Relaxed point defects in YGaO3 (Pnma)

Each is one defect in a periodic cell, named by the atoms that it adds and removes. Nearby atoms may have rearranged, and its site needn't be the most stable one. Unless it was free, the lattice is the bulk crystal's, which may come from another functional.

Y in place of one O atom (Ga16O47Y17, charge -3, atomic moments summing to 1.7 μB), loosely relaxed in r2SCAN:
80
Lattice="0 0 10.5119 -5.5355 -7.546 5.2559 5.5355 -7.546 5.2559" pbc="T T T"
Ga -2.777 -3.822 2.762
Y -0.398 -2 2.777
O 1.127 -3.447 3.671
O -1.667 -3.35 4.28
O -0.262 -5.68 4.743
Y 3.16 -5.643 5.296
Ga -0.008 -3.806 5.299
Ga -0.03 -7.512 5.362
Y -2.406 -5.579 5.671
O 0.143 -1.925 5.745
O -3.921 -7.268 6.129
O 1.676 -4.243 6.241
O 1.713 -7.063 6.272
O 4.344 -7.209 6.713
O -0.974 -4.171 6.903
O -1.043 -7.131 6.998
O -2.558 -9.444 7.331
O 2.95 -9.481 7.382
Y 0.395 -5.611 7.825
Ga 2.787 -3.834 7.848
Ga -2.806 -7.631 7.915
Ga 2.788 -7.534 7.85
O -3.059 -5.816 7.927
Y -0.466 -2.117 7.932
Y -0.412 -9.357 8.064
O 2.617 -5.68 8.424
O 1.019 -10.851 8.81
O -4.465 -8.092 8.808
O 1.105 -7.882 8.812
O 1.045 -3.507 8.939
O 3.889 -8.014 9.374
O -1.716 -10.909 9.467
O -1.752 -7.934 9.597
Y -3.174 -4.55 9.57
O -1.575 -3.114 9.689
O -0.212 -13.222 9.913
O -0.406 -5.636 9.928
Y 2.37 -9.397 10.282
Ga -0.047 -11.279 10.427
Y -3.221 -9.448 10.448
Ga 5.496 -7.555 10.396
Ga 0.182 -7.437 10.417
Ga -0.033 -0.077 10.433
Y 3.312 -5.538 10.538
Ga -0.067 -3.831 10.603
O 0.126 -9.361 10.873
O 0.173 -1.945 11.193
O 1.617 -11.577 11.29
O 1.917 -7.103 11.291
O -4.051 -7.232 11.404
Y -2.217 -6.212 11.49
O 1.708 -4.184 11.542
O -1.14 -11.815 11.996
O 4.464 -6.99 11.993
O -0.428 -7.137 12.15
O 3.055 -9.295 12.349
O -0.999 -4.276 12.313
O -2.678 -9.607 12.532
Y 0.307 -13.313 12.802
Ga 1.619 -10.52 12.961
Ga 2.861 -7.501 12.972
Y -0.61 -9.061 13.134
Y 0.57 -5.598 13.225
Ga -2.902 -7.592 13.544
O 2.73 -5.632 13.625
O -3.092 -5.6 14.026
O -4.553 -8.197 14.179
O 1.144 -7.816 14.21
O 3.876 -7.902 14.609
O -1.808 -10.93 14.753
O -0.141 -13.298 14.952
O -1.678 -8.107 15.033
Ga -0.02 -10.968 15.589
Y -3.259 -9.541 15.735
Y 2.448 -9.154 15.744
O 0.299 -9.254 16.556
O 1.863 -12.021 17.013
O -1.038 -11.641 17.295
Y 0.345 -13.152 18.246
Ga -2.693 -11.302 18.357

Y in place of one O atom (Ga16O47Y17, charge +2, atomic moments summing to 0.9 μB), loosely relaxed in r2SCAN:
80
Lattice="0 0 10.5119 -5.5355 -7.546 5.2559 5.5355 -7.546 5.2559" pbc="T T T"
Y -0.403 -2.034 2.698
O 1.1 -3.415 3.661
O -1.731 -3.408 4.267
O -0.187 -5.659 4.684
Ga 0.015 -7.524 5.25
Y -2.431 -5.659 5.192
Ga 0.016 -3.795 5.249
Y 3.224 -5.66 5.261
O 0.19 -1.952 5.865
O -3.904 -7.176 6.093
O 1.813 -7.142 6.231
O 1.813 -4.177 6.232
O 4.492 -7.175 6.801
O -0.937 -7.04 6.874
O -0.936 -4.279 6.874
O -2.625 -9.398 7.326
O 2.972 -9.442 7.307
Y 0.903 -5.66 7.613
Ga -3.209 -7.666 7.802
Ga -2.758 -11.296 7.881
Ga 2.655 -11.228 7.945
Ga 2.893 -7.606 7.867
Y -0.423 -9.254 7.993
Y -0.423 -2.066 7.993
Y -1.614 -5.66 8.411
O 2.898 -5.66 8.407
O 1.035 -10.788 8.864
O 1.141 -7.837 8.875
O 1.141 -3.483 8.875
O -4.597 -8.117 8.963
O -1.677 -10.831 9.449
O 3.868 -8.008 9.484
O -1.693 -7.779 9.535
O -1.693 -3.54 9.535
O -0.188 -13.205 9.867
O -0.162 -5.659 10.044
Ga -0.027 -11.272 10.436
Y -3.149 -9.409 10.42
Y 2.37 -9.402 10.406
Ga -0.026 -0.046 10.435
Ga 5.479 -7.611 10.552
Ga 0.022 -7.525 10.55
Y 3.143 -5.659 10.63
Ga 0.02 -3.793 10.55
O 0.174 -9.382 11.047
O 0.174 -1.936 11.046
Y -2.403 -5.659 11.136
O 1.631 -11.689 11.349
O 1.682 -7.142 11.549
O 1.681 -4.176 11.549
O -3.909 -7.197 11.56
O -1.043 -11.691 12.058
O 4.391 -7.156 12.088
O -1.075 -7.143 12.222
O -1.075 -4.175 12.222
O 2.91 -9.468 12.583
O -2.563 -9.422 12.563
Y 0.173 -13.206 13.104
Ga -2.643 -11.259 13.122
Ga 2.325 -11.201 13.058
Ga 2.779 -7.569 13.136
Y 0.453 -5.659 13.077
Y -0.403 -9.285 13.211
Ga -2.88 -7.635 13.201
O -3.017 -5.659 13.547
O 2.648 -5.659 13.656
O -4.5 -8.077 14.119
O 0.938 -10.748 14.22
O 1.1 -7.904 14.173
O -1.668 -10.858 14.74
O 3.859 -8.034 14.704
O -1.731 -7.911 14.78
O -0.164 -13.205 15.278
Y -3.167 -9.464 15.661
Y 2.385 -9.455 15.675
Ga -0.058 -11.253 15.808
O 0.19 -9.367 16.376
O 1.625 -11.667 16.816
O -1.145 -11.708 17.344
Y 0.267 -13.205 18.24

Y in place of one O atom (Ga16O47Y17, charge +4, atomic moments summing to 0.7 μB), loosely relaxed in r2SCAN:
80
Lattice="0 0 10.5119 -5.5355 -7.546 5.2559 5.5355 -7.546 5.2559" pbc="T T T"
Y -0.353 -1.973 2.748
O 1.133 -3.437 3.619
O -1.605 -3.491 4.24
O -0.091 -5.71 4.762
Y 3.093 -5.57 5.327
Ga 0.035 -3.806 5.255
Y -2.307 -5.73 5.369
O 0.193 -1.906 5.67
O -3.871 -7.265 6.169
O 1.723 -7.124 6.312
O 1.689 -4.126 6.293
O 4.327 -7.245 6.707
O -1.05 -7.15 6.889
O -1.071 -4.149 6.918
O -2.411 -9.48 7.13
O 2.95 -9.488 7.558
Y 0.416 -5.631 7.759
Y -0.384 -1.858 7.769
Ga -2.722 -7.545 7.854
Ga 2.815 -7.476 7.951
Y -0.229 -9.33 8.318
O -3.084 -5.679 8.417
O 2.631 -5.578 8.447
O -4.352 -8.078 8.793
O 1.126 -10.976 8.908
O 1.012 -3.326 8.888
O 1.185 -7.825 8.961
O -1.668 -10.889 9.463
O 3.921 -7.953 9.452
O -1.643 -7.924 9.484
O -2.417 -3.449 9.603
O -0.169 -5.611 9.914
O -0.23 -13.195 9.996
Y 2.497 -9.492 10.297
Y -3.129 -9.421 10.434
Ga -5.456 -7.55 10.41
Ga 0.045 -11.345 10.498
Ga 0.117 -7.461 10.539
Y -2.289 -5.778 10.567
Y 3.235 -5.726 10.601
Ga 0.123 -3.842 10.578
O 0.234 -9.409 10.892
O -0.072 -1.921 10.966
O 1.696 -11.809 11.452
O -3.784 -7.243 11.463
O 1.799 -4.114 11.476
O 1.67 -7.064 11.589
O 4.5 -7.145 12.012
O -1.049 -11.668 12.13
O -1.012 -7.193 12.14
O -1.017 -4.21 12.103
O 2.968 -9.433 12.454
O -2.595 -9.428 12.643
Y 0.351 -13.387 12.767
Ga 2.73 -11.304 13.005
Y -0.363 -9.328 13.032
Ga -2.741 -11.303 13.125
Ga 2.753 -7.592 13.091
Ga -2.725 -7.533 13.111
Y 0.386 -5.645 13.115
Ga -2.706 -3.892 13.183
Ga 2.772 -3.854 13.19
O 2.578 -5.715 13.7
O -2.893 -5.766 13.781
O -4.497 -7.912 14.056
O 1.168 -8.165 14.249
O 3.955 -7.941 14.545
O -1.529 -10.809 14.731
O -1.626 -8.04 14.813
O -0.146 -13.31 14.976
Y 0.813 -11.467 15.269
Y -3.466 -9.277 15.432
Ga 5.47 -7.509 15.644
Ga 0.079 -7.583 15.787
Y 2.796 -9.094 15.942
Ga -1.251 -10.258 16.444
O 0.404 -9.487 16.491
O 1.781 -12.048 16.986
O -1.093 -11.843 17.348
Y 0.399 -13.272 18.327

Ga in place of one O atom (Ga17O47Y16, charge +1), loosely relaxed in r2SCAN:
80
Lattice="0 0 10.5119 -5.5355 -7.546 5.2559 5.5355 -7.546 5.2559" pbc="T T T"
Ga 2.75 -3.763 2.637
Y -0.372 -1.921 2.723
O 1.114 -3.367 3.649
O -1.649 -3.414 4.207
O -0.156 -5.658 4.669
Ga 0.011 -3.783 5.242
Ga 0.021 -7.493 5.297
Y -2.357 -5.664 5.325
Y 3.129 -5.596 5.329
O 0.162 -1.886 5.759
O -3.852 -7.199 6.19
O 1.725 -7.045 6.282
O 1.687 -4.134 6.273
O 4.397 -7.174 6.774
O -1.12 -6.993 6.825
O -1.097 -4.144 6.847
O -2.465 -9.447 7.257
O 2.967 -9.449 7.394
Ga -2.694 -7.599 7.84
Y 0.364 -5.61 7.795
Ga 2.771 -7.504 7.89
Ga -2.784 -3.818 7.901
Ga 2.731 -3.757 7.887
Y -0.426 -1.916 7.914
Y -0.35 -9.427 8.277
O -2.893 -5.798 8.425
O 2.577 -5.632 8.436
O -4.406 -8.029 8.831
O 1.132 -10.994 8.876
O 1.157 -7.934 8.947
O 0.995 -3.366 8.857
O 3.899 -7.947 9.445
O -1.635 -7.981 9.53
O -1.664 -3.334 9.495
O -1.686 -10.937 9.552
O -0.198 -13.214 9.943
O -0.142 -5.679 9.969
Y 2.482 -9.462 10.378
Y -3.168 -9.434 10.428
Ga -5.503 -7.546 10.443
Ga 0.051 -11.37 10.532
Ga 0.107 -7.532 10.546
Ga -0.022 -3.776 10.494
Y -2.282 -5.801 10.6
Y 3.185 -5.615 10.578
O 0.261 -9.458 10.988
O 0.086 -1.873 11.055
O 1.701 -11.792 11.495
O -3.824 -7.196 11.492
O 1.706 -7.103 11.559
O 1.648 -4.172 11.552
O 4.47 -7.088 12.037
O -1.018 -7.205 12.146
O -1.058 -4.204 12.116
O -1.002 -11.69 12.219
O 2.919 -9.434 12.545
O -2.54 -9.441 12.574
Y 0.432 -13.403 12.836
Y 0.4 -5.635 13.028
Y -0.358 -9.42 13.144
Ga -2.752 -7.581 13.144
Ga 2.767 -7.55 13.114
Ga -2.72 -3.824 13.105
O -2.928 -5.716 13.663
O 2.567 -5.676 13.703
O -4.476 -7.965 14.101
O 1.116 -8.094 14.244
O 3.864 -7.954 14.665
O -1.635 -8.046 14.756
Ga 0.998 -11.64 14.901
O -2.025 -10.907 14.865
O -0.106 -13.242 15.015
Y -3.33 -9.345 15.66
Ga 5.476 -7.551 15.672
Y 2.493 -9.313 15.785
Ga -0.6 -10.601 16.039
O 1.819 -11.841 16.702
O 0.294 -9.155 16.739
O -1.131 -11.73 17.434
Y 0.413 -13.206 18.244

Ga in place of one O atom (Ga17O47Y16, charge +3), loosely relaxed in r2SCAN:
80
Lattice="0 0 10.5119 -5.5355 -7.546 5.2559 5.5355 -7.546 5.2559" pbc="T T T"
Ga -0.004 -0.025 0.017
Y -0.372 -1.95 2.706
O 1.074 -3.408 3.637
O -1.714 -3.414 4.278
O -0.229 -5.662 4.764
Ga -0.018 -7.531 5.248
Y -2.482 -5.661 5.234
Ga -0.018 -3.793 5.247
Y 3.206 -5.661 5.284
Ga -0.016 -0.032 5.272
O 0.166 -1.958 5.838
O 1.723 -7.136 6.257
O 1.722 -4.186 6.257
O -3.873 -7.114 6.358
O 4.462 -7.147 6.85
O -1.163 -7.021 7.003
O -1.161 -4.3 7.003
O -2.569 -9.533 7.237
O 2.965 -9.433 7.375
Y 0.69 -5.662 7.657
Ga 2.719 -11.271 7.925
Ga -2.934 -7.841 7.857
Ga 2.849 -7.559 7.884
Y -0.372 -9.456 8.002
Y -0.372 -1.868 8.001
Ga -1.902 -5.658 8.284
O 2.724 -5.661 8.436
O -4.472 -8.015 8.929
O 1.091 -7.9 8.87
O 1.091 -3.422 8.871
O 1.096 -10.897 8.958
O -1.683 -10.947 9.474
O -1.739 -8.046 9.453
O 3.889 -7.963 9.484
O -1.74 -3.279 9.453
O -0.484 -5.661 9.687
O -0.119 -13.207 9.985
Y 2.372 -9.361 10.35
Ga -0.004 -11.297 10.532
Y -3.149 -9.506 10.474
Ga -0.05 -7.541 10.461
Ga -0.05 -3.782 10.462
Y 3.177 -5.661 10.63
Y -2.497 -5.661 10.98
O 0.184 -9.414 11.056
O 0.183 -1.908 11.055
O 1.613 -7.086 11.483
O 1.614 -4.237 11.482
O 1.663 -11.755 11.615
O -3.919 -7.219 11.59
O -1.074 -11.723 12.107
O -1.109 -7.128 12.095
O 4.427 -7.127 12.1
O -1.108 -4.194 12.096
O 2.967 -9.336 12.493
O -2.571 -9.435 12.63
Y 0.321 -13.209 13.05
Ga -2.687 -11.309 13.141
Ga 2.598 -11.026 13.114
Ga 2.75 -7.515 13.116
Y 0.376 -5.662 13.072
Ga 2.749 -3.809 13.115
Y -0.374 -9.37 13.219
Ga -2.818 -7.597 13.181
O -2.969 -5.661 13.567
O 2.579 -5.662 13.663
O 1.075 -7.915 14.149
O 1.061 -10.85 14.186
O -4.44 -7.971 14.212
O -1.648 -10.905 14.741
O 3.853 -7.923 14.729
O -1.714 -7.908 14.789
O -0.107 -13.207 15.224
Y -3.164 -9.507 15.607
Y 2.387 -9.362 15.73
Ga -0.017 -11.29 15.784
O 0.166 -9.364 16.351
O 1.617 -11.649 16.846
O -1.108 -11.741 17.357
Y 0.3 -13.207 18.319

Ga in place of one O atom (Ga17O47Y16, charge +5), loosely relaxed in r2SCAN:
80
Lattice="0 0 10.5119 -5.5355 -7.546 5.2559 5.5355 -7.546 5.2559" pbc="T T T"
Ga -2.715 -3.774 2.636
Y -0.34 -1.909 2.756
O 1.125 -3.425 3.626
O -1.657 -3.431 4.247
O -0.164 -5.635 4.759
Y -2.392 -5.713 5.217
Ga 0.021 -3.777 5.243
Ga -0.029 -7.484 5.291
Y 3.086 -5.551 5.365
O 0.207 -1.862 5.597
O -3.824 -7.179 6.26
O 1.681 -7.137 6.274
O 1.651 -4.108 6.313
O 4.321 -7.239 6.704
O -1.137 -7.024 6.894
O -1.041 -4.083 6.966
O -2.51 -9.429 7.379
O 2.957 -9.449 7.449
Y -0.208 -1.839 7.739
Y 0.387 -5.616 7.812
Ga -2.731 -11.321 7.929
Ga -2.717 -7.526 7.903
Ga 2.771 -7.488 7.886
Y -0.359 -9.38 8.156
O 2.612 -5.598 8.422
O -2.887 -5.459 8.638
O -4.432 -7.832 8.812
O 1.1 -10.999 8.851
O 1.142 -7.898 8.912
O 1.043 -3.313 8.941
O 3.916 -7.86 9.433
O -1.653 -10.916 9.52
O -1.628 -7.887 9.547
O -0.212 -13.267 10.039
O -0.097 -5.613 9.983
Y 2.475 -9.398 10.27
Y -3.112 -9.421 10.387
Ga -5.487 -7.511 10.44
Ga 0.013 -11.323 10.497
Ga 0.145 -7.555 10.531
Y 3.146 -5.745 10.595
Ga 0.262 -3.823 10.627
Y -2.073 -5.897 10.939
O 0.288 -9.456 10.991
O 0.156 -1.931 11.082
O 1.648 -11.864 11.484
O -3.856 -7.136 11.49
O 1.733 -7.15 11.557
O 1.823 -4.206 11.569
O 4.521 -7.113 12.038
O -1.061 -11.686 12.143
O -1.027 -4.182 12.066
O -0.933 -7.249 12.203
O 3.085 -9.41 12.413
O -2.595 -9.41 12.558
Y 0.268 -13.414 12.698
Ga 2.749 -11.21 12.815
Ga -2.767 -11.277 13.145
Y -0.339 -9.35 13.149
Ga 2.823 -7.595 13.119
Y 0.493 -5.685 13.149
Ga -2.78 -7.61 13.175
O -2.885 -5.679 13.515
O 2.673 -5.717 13.719
O 1.39 -10.618 14.132
O -4.439 -7.911 14.148
O 1.106 -7.916 14.202
O 3.93 -8.242 14.586
O -1.7 -10.704 14.706
O -1.689 -7.884 14.78
O -0.212 -13.051 15.033
Ga 1.396 -12.243 14.99
Ga 5.429 -7.656 15.652
Y -3.181 -9.286 15.754
Y 2.365 -9.209 15.838
Ga -0.471 -10.951 16.005
O 0.189 -9.325 16.466
O 1.791 -11.668 16.67
O -1.095 -11.807 17.45
Y 0.373 -13.241 18.388

Ga in place of one O atom (Ga17O47Y16, charge -1), loosely relaxed in r2SCAN:
80
Lattice="0 0 10.5119 -5.5355 -7.546 5.2559 5.5355 -7.546 5.2559" pbc="T T T"
Y -0.429 -1.988 2.744
O 1.107 -3.399 3.648
O -1.716 -3.387 4.242
O -0.191 -5.659 4.577
Ga 0.041 -7.482 5.248
Ga 0.04 -3.836 5.248
Y -2.379 -5.66 5.315
Y 3.144 -5.659 5.312
Ga -0.005 -0.026 5.259
O 0.174 -1.927 5.821
O -3.929 -7.2 6.084
O 1.738 -7.132 6.27
O 1.738 -4.187 6.27
O -0.97 -7.065 6.817
O 4.452 -7.138 6.826
O -0.97 -4.255 6.817
O -2.57 -9.441 7.291
O 2.94 -9.421 7.343
Ga -3.048 -7.709 7.831
Ga 2.702 -11.293 7.904
Ga 2.809 -7.535 7.874
Y 0.457 -5.66 7.932
Y -0.398 -9.31 7.969
Y -0.399 -2.009 7.969
Ga -2.225 -5.659 8.275
O 2.673 -5.659 8.443
O 1.031 -10.836 8.824
O -4.542 -8.121 8.942
O 1.109 -7.898 8.915
O 1.109 -3.421 8.915
O -1.695 -10.926 9.463
O 3.86 -7.965 9.481
O -1.59 -8.143 9.617
O -1.59 -3.176 9.615
O -0.231 -13.205 9.902
O 0.012 -5.66 10.262
Ga -0.034 -11.281 10.442
Y -3.148 -9.477 10.448
Y 2.38 -9.429 10.382
Ga 0 -7.594 10.556
Y 3.16 -5.66 10.602
Ga 0 -3.726 10.555
Y -2.261 -5.661 10.871
O 0.243 -9.431 11.138
O 0.242 -1.888 11.137
O 1.607 -11.664 11.338
O -3.85 -7.151 11.515
O 1.737 -7.175 11.542
O 1.737 -4.142 11.541
O -1.084 -11.726 12.082
O 4.446 -7.12 12.074
O -1.081 -7.161 12.216
O -1.081 -4.158 12.214
O 2.966 -9.424 12.546
O -2.595 -9.444 12.6
Y 0.348 -13.205 12.944
Y 0.459 -5.659 12.972
Ga -2.726 -11.33 13.129
Ga 2.488 -11.156 13.082
Ga 2.792 -7.544 13.126
Ga -2.833 -7.571 13.162
Y -0.428 -9.331 13.256
O -3.03 -5.659 13.669
O 2.621 -5.659 13.661
O -4.504 -8.029 14.081
O 0.995 -10.746 14.197
O 1.107 -7.92 14.16
O -1.675 -10.9 14.737
O 3.841 -7.938 14.72
O -1.717 -7.931 14.755
O -0.137 -13.206 15.14
Y -3.157 -9.436 15.639
Y 2.388 -9.388 15.702
Ga 5.501 -7.583 15.699
Ga -0.005 -11.293 15.769
O 0.174 -9.392 16.332
O 1.686 -11.715 16.769
O -1.089 -11.745 17.329
Y 0.333 -13.205 18.284
Ga -2.743 -11.32 18.382

Ga in place of one O atom (Ga17O47Y16, charge -3), loosely relaxed in r2SCAN:
80
Lattice="0 0 10.5119 -5.5355 -7.546 5.2559 5.5355 -7.546 5.2559" pbc="T T T"
Y -0.462 -1.94 2.743
O 1.106 -3.375 3.605
O -1.707 -3.332 4.232
O -0.183 -5.661 4.559
Ga 0.087 -3.812 5.184
Y 3.161 -5.661 5.334
Ga 0 -0.002 5.251
Y -2.308 -5.66 5.524
O 0.193 -1.867 5.78
O -3.908 -7.246 6.043
O 1.8 -7.196 6.184
O 1.801 -4.124 6.183
O -0.852 -7.21 6.738
O -0.851 -4.115 6.738
O 4.46 -7.148 6.849
O -2.573 -9.435 7.293
O 2.904 -9.424 7.344
Ga -3.022 -7.669 7.799
Y -0.392 -9.312 7.918
Ga 2.756 -7.515 7.852
Ga 2.754 -3.807 7.853
Y -0.39 -2.009 7.918
Ga 2.695 -11.306 7.964
Y 0.201 -5.662 7.978
O 2.569 -5.661 8.41
Ga -2.547 -5.664 8.487
O 1.016 -10.825 8.837
O -4.563 -8.118 8.917
O 1.092 -7.912 8.923
O 1.091 -3.41 8.924
O -1.69 -10.931 9.462
O 3.821 -7.934 9.477
O -1.563 -8.179 9.598
O -1.565 -3.143 9.596
O -0.238 -13.207 9.906
O -0.011 -5.661 10.296
Y -3.143 -9.455 10.429
Y 2.364 -9.421 10.391
Ga -0.034 -11.287 10.457
Ga -0.024 -7.604 10.561
Y 3.099 -5.661 10.571
Ga -0.027 -3.718 10.562
Y -2.314 -5.663 10.972
O 0.234 -9.429 11.15
O 0.232 -1.893 11.151
O 1.627 -11.624 11.3
O 1.728 -7.181 11.548
O 1.727 -4.14 11.548
O -3.882 -7.15 11.581
O -1.077 -11.717 12.103
O 4.433 -7.128 12.091
O -1.077 -7.204 12.24
O -1.078 -4.118 12.239
O -2.633 -9.444 12.602
O 2.964 -9.434 12.55
Y 0.439 -5.661 12.954
Y 0.364 -13.204 13.077
Ga 2.519 -11.201 13.059
Ga 2.799 -7.55 13.128
Ga -2.841 -7.562 13.222
Y -0.463 -9.383 13.254
O -3.046 -5.661 13.749
O 2.595 -5.661 13.678
O -4.521 -8.042 14.094
O 1.107 -7.948 14.117
O 0.973 -10.752 14.171
O -1.715 -10.935 14.732
O -1.706 -7.992 14.745
O 3.844 -7.934 14.721
O -0.266 -13.208 15.208
Y -3.173 -9.449 15.646
Y 2.391 -9.411 15.685
Ga 5.5 -7.58 15.715
Ga 0.087 -7.51 15.696
Ga 0 -11.321 15.761
O 0.193 -9.457 16.292
O 1.654 -11.719 16.836
O -1.102 -11.741 17.346
Y 0.332 -13.207 18.291
Ga -2.737 -11.318 18.383

Ga in place of one O atom (Ga17O47Y16, charge +2, atomic moments summing to 0.9 μB), loosely relaxed in r2SCAN:
80
Lattice="0 0 10.5119 -5.5355 -7.546 5.2559 5.5355 -7.546 5.2559" pbc="T T T"
Ga 0.002 -0.025 0.017
Y -0.381 -1.969 2.713
O 1.071 -3.427 3.641
O -1.719 -3.414 4.258
O -0.228 -5.661 4.71
Y -2.47 -5.661 5.22
Ga -0.023 -7.514 5.263
Y 3.211 -5.662 5.278
Ga -0.021 -3.809 5.263
Ga -0.019 -0.045 5.269
O 0.158 -1.963 5.845
O -3.872 -7.133 6.307
O 1.745 -7.13 6.259
O 1.745 -4.193 6.259
O 4.473 -7.141 6.865
O -1.072 -7.029 6.938
O -1.07 -4.294 6.939
O -2.584 -9.509 7.271
O 2.964 -9.428 7.364
Y 0.666 -5.662 7.671
Ga 2.708 -11.265 7.912
Ga -2.946 -7.798 7.918
Ga 2.848 -7.555 7.896
Y -0.381 -9.437 8.002
Y -0.38 -1.887 8.002
Ga -1.999 -5.659 8.235
O 2.714 -5.661 8.452
O 1.084 -10.893 8.937
O 1.1 -7.906 8.88
O 1.1 -3.417 8.881
O -4.501 -8.083 8.956
O -1.684 -10.983 9.479
O -1.675 -8.159 9.506
O 3.873 -7.968 9.499
O -1.676 -3.163 9.507
O -0.537 -5.661 9.665
O -0.119 -13.207 9.979
Y 2.376 -9.391 10.377
Ga 0.001 -11.298 10.532
Y -3.157 -9.543 10.468
Ga -0.057 -7.56 10.46
Ga -0.058 -3.762 10.462
Y 3.179 -5.662 10.628
Y -2.495 -5.66 10.963
O 0.21 -9.426 11.082
O 0.211 -1.896 11.083
O 1.61 -7.088 11.482
O 1.61 -4.236 11.481
O 1.664 -11.735 11.564
O -3.921 -7.211 11.58
O -1.062 -11.728 12.122
O -1.11 -7.122 12.096
O 4.422 -7.13 12.093
O -1.11 -4.199 12.098
O 2.952 -9.36 12.526
O -2.571 -9.44 12.618
Y 0.351 -13.208 13.027
Ga 2.747 -7.521 13.114
Y 0.38 -5.662 13.061
Ga 2.746 -3.802 13.112
Ga -2.688 -11.314 13.151
Ga 2.586 -11.068 13.175
Y -0.382 -9.352 13.225
Ga -2.827 -7.603 13.167
O -2.981 -5.661 13.56
O 2.587 -5.661 13.647
O 1.033 -10.781 14.213
O -4.452 -7.976 14.191
O 1.071 -7.895 14.153
O 3.852 -7.887 14.735
O -1.664 -10.9 14.754
O -1.72 -7.909 14.769
O -0.101 -13.207 15.202
Y -3.16 -9.478 15.633
Y 2.378 -9.325 15.726
Ga -0.021 -11.277 15.78
O 0.157 -9.359 16.358
O 1.614 -11.656 16.836
O -1.114 -11.739 17.349
Y 0.296 -13.207 18.318

Ga in place of one O atom (Ga17O47Y16, charge +4, atomic moments summing to 0.7 μB), loosely relaxed in r2SCAN:
80
Lattice="0 0 10.5119 -5.5355 -7.546 5.2559 5.5355 -7.546 5.2559" pbc="T T T"
Y -0.375 -1.955 2.699
O 1.082 -3.399 3.628
O -1.712 -3.418 4.297
O -0.22 -5.661 4.786
Ga 0.001 -3.784 5.221
Y -2.482 -5.661 5.251
Y 3.191 -5.661 5.28
Ga -0.02 -0.028 5.277
O 0.17 -1.96 5.837
O 1.721 -7.149 6.243
O 1.721 -4.173 6.244
O -3.894 -7.075 6.384
O 4.441 -7.159 6.823
O -1.201 -7.001 7.04
O -1.199 -4.315 7.036
O -2.555 -9.534 7.226
O 2.959 -9.438 7.381
Y 0.746 -5.661 7.621
Ga -2.958 -7.855 7.83
Ga 2.719 -11.27 7.943
Ga 2.845 -7.569 7.876
Y -0.363 -9.45 7.993
Y -0.363 -1.874 7.991
Ga -1.761 -5.654 8.32
O 2.76 -5.662 8.419
O -4.484 -7.999 8.928
O 1.078 -7.888 8.863
O 1.077 -3.435 8.864
O 1.1 -10.888 8.969
O -1.68 -10.901 9.459
O 3.894 -7.957 9.472
O -1.802 -7.907 9.458
O -1.804 -3.42 9.454
O -0.432 -5.661 9.713
O -0.138 -13.208 9.98
Y 2.376 -9.343 10.34
Ga -0.016 -11.295 10.518
Y -3.15 -9.477 10.482
Ga -0.033 -7.534 10.478
Ga -0.033 -3.789 10.478
Ga -0.015 -0.029 10.517
Y 3.179 -5.662 10.624
O 0.17 -9.408 11.039
Y -2.487 -5.663 11.022
O 0.169 -1.916 11.038
O 1.619 -7.087 11.484
O 1.62 -4.235 11.484
O 1.642 -11.795 11.64
O -3.922 -7.224 11.603
O -1.095 -11.71 12.08
O -1.092 -7.13 12.11
O 4.425 -7.128 12.1
O -1.092 -4.193 12.109
O 2.981 -9.333 12.478
O -2.577 -9.431 12.638
Y 0.245 -13.208 13.039
Ga -2.691 -11.3 13.133
Ga 2.573 -11.008 13.082
Ga 2.757 -7.517 13.116
Y 0.393 -5.662 13.086
Ga 2.756 -3.806 13.117
Y -0.375 -9.366 13.211
Ga -2.818 -7.599 13.201
O -2.963 -5.661 13.558
O 2.594 -5.661 13.664
O 1.082 -7.923 14.139
O 1.049 -10.867 14.184
O -4.435 -7.981 14.226
O -1.643 -10.911 14.729
O 3.856 -7.97 14.713
O -1.713 -7.904 14.811
O -0.09 -13.207 15.233
Y -3.159 -9.525 15.6
Y 2.385 -9.392 15.736
Ga 0.003 -7.538 15.732
Ga -0.021 -11.294 15.789
O 0.169 -9.361 16.35
O 1.615 -11.645 16.857
O -1.111 -11.739 17.357
Y 0.296 -13.207 18.32
